Relaxed crystal structures

TiCoAs (Pnma), relaxed in r2SCAN+rVV10:
{"group": "Pnma", "cell": {"a": 6.18, "b": 3.669, "c": 6.973}, "sites": [["Ti", "4c", 0.0243, 0.25, 0.1845], ["Co", "4c", 0.1365, 0.25, 0.5623], ["As", "4c", 0.2614, 0.25, 0.8801]]}

TiNiAs (Pnma), relaxed in PBEsol:
{"group": "Pnma", "cell": {"a": 6.154, "b": 3.687, "c": 7.065}, "sites": [["Ti", "4c", 0.0253, 0.25, 0.1783], ["Ni", "4c", 0.1481, 0.25, 0.5635], ["As", "4c", 0.2668, 0.25, 0.8781]]}

TiFeAs (Pnma), relaxed in r2SCAN+rVV10:
{"group": "Pnma", "cell": {"a": 6.308, "b": 3.542, "c": 7.515}, "sites": [["Ti", "4c", 0.0436, 0.25, 0.1662], ["Fe", "4c", 0.1299, 0.25, 0.5588], ["As", "4c", 0.2516, 0.25, 0.8634]]}

TiFeAs (Pnma), no spin, relaxed in r2SCAN+rVV10:
{"group": "Pnma", "cell": {"a": 6.135, "b": 3.754, "c": 6.902}, "sites": [["Ti", "4c", 0.0186, 0.25, 0.1912], ["Fe", "4c", 0.1439, 0.25, 0.5613], ["As", "4c", 0.268, 0.25, 0.8824]]}

MnBeAs (Pnma), relaxed in r2SCAN+rVV10:
{"group": "Pnma", "cell": {"a": 5.967, "b": 3.672, "c": 7.448}, "sites": [["Mn", "4c", 0.0196, 0.25, 0.1506], ["Be", "4c", 0.1804, 0.25, 0.5872], ["As", "4c", 0.2988, 0.25, 0.8812]]}
